Relaxed structures: P63mc GaN(11-20) on R-3c LaAlO3(01-12)

1 cell of GaN(11-20) on 1 of LaAlO3(01-12), with [0001] along [01-1-1]; the film is strained by +3.0% and −2.9% in the plane and +0.4% along its normal. The learned potential PET-MAD placed the film on the substrate, for up to three pairs of terminations. DFT then relaxed up to 6 Å on each side of the interface, with the rest of the substrate held and the rest of the film rigid, and the same atoms of each slab alone.

The strained slab of P63mc GaN(11-20) alone (24 Ga and 24 N atoms), relaxed in r2SCAN+rVV10:
48
Lattice="5.3394 0 0 0 5.3496 0 0 0 30.72" pbc="T T F"
N 2.138 0.13 6.581
N 4.808 1.956 6.581
Ga 0.321 0.327 6.789
Ga 2.991 1.76 6.789
Ga 0.179 2.837 8.133
Ga 2.849 4.599 8.133
N 2.155 2.811 8.169
N 4.825 4.625 8.169
N 2.166 0.127 9.77
Ga 0.187 0.151 9.788
Ga 2.856 1.936 9.787
N 4.836 1.96 9.771
Ga 0.183 2.82 11.364
N 2.16 2.811 11.369
Ga 2.852 4.616 11.363
N 4.83 4.626 11.369
Ga 0.185 0.146 12.961
N 2.162 0.135 12.96
Ga 2.855 1.941 12.96
N 4.831 1.953 12.961
Ga 0.185 2.82 14.559
N 2.162 2.809 14.558
Ga 2.855 4.616 14.558
N 4.831 4.627 14.559
Ga 0.185 0.146 16.157
N 2.162 0.135 16.156
Ga 2.855 1.941 16.156
N 4.831 1.953 16.157
Ga 0.185 2.82 17.755
N 2.162 2.809 17.754
Ga 2.855 4.616 17.755
N 4.831 4.627 17.755
Ga 0.185 0.146 19.353
N 2.162 0.135 19.353
Ga 2.855 1.941 19.353
N 4.831 1.953 19.353
Ga 0.189 2.826 20.928
Ga 2.86 4.61 20.927
N 2.168 2.8 20.952
N 4.839 4.636 20.953
N 2.158 0.133 22.549
Ga 0.181 0.165 22.585
Ga 2.853 1.921 22.584
N 4.83 1.953 22.551
Ga 0.324 3.005 23.924
Ga 2.993 4.429 23.921
N 2.139 2.799 24.14
N 4.807 4.634 24.141
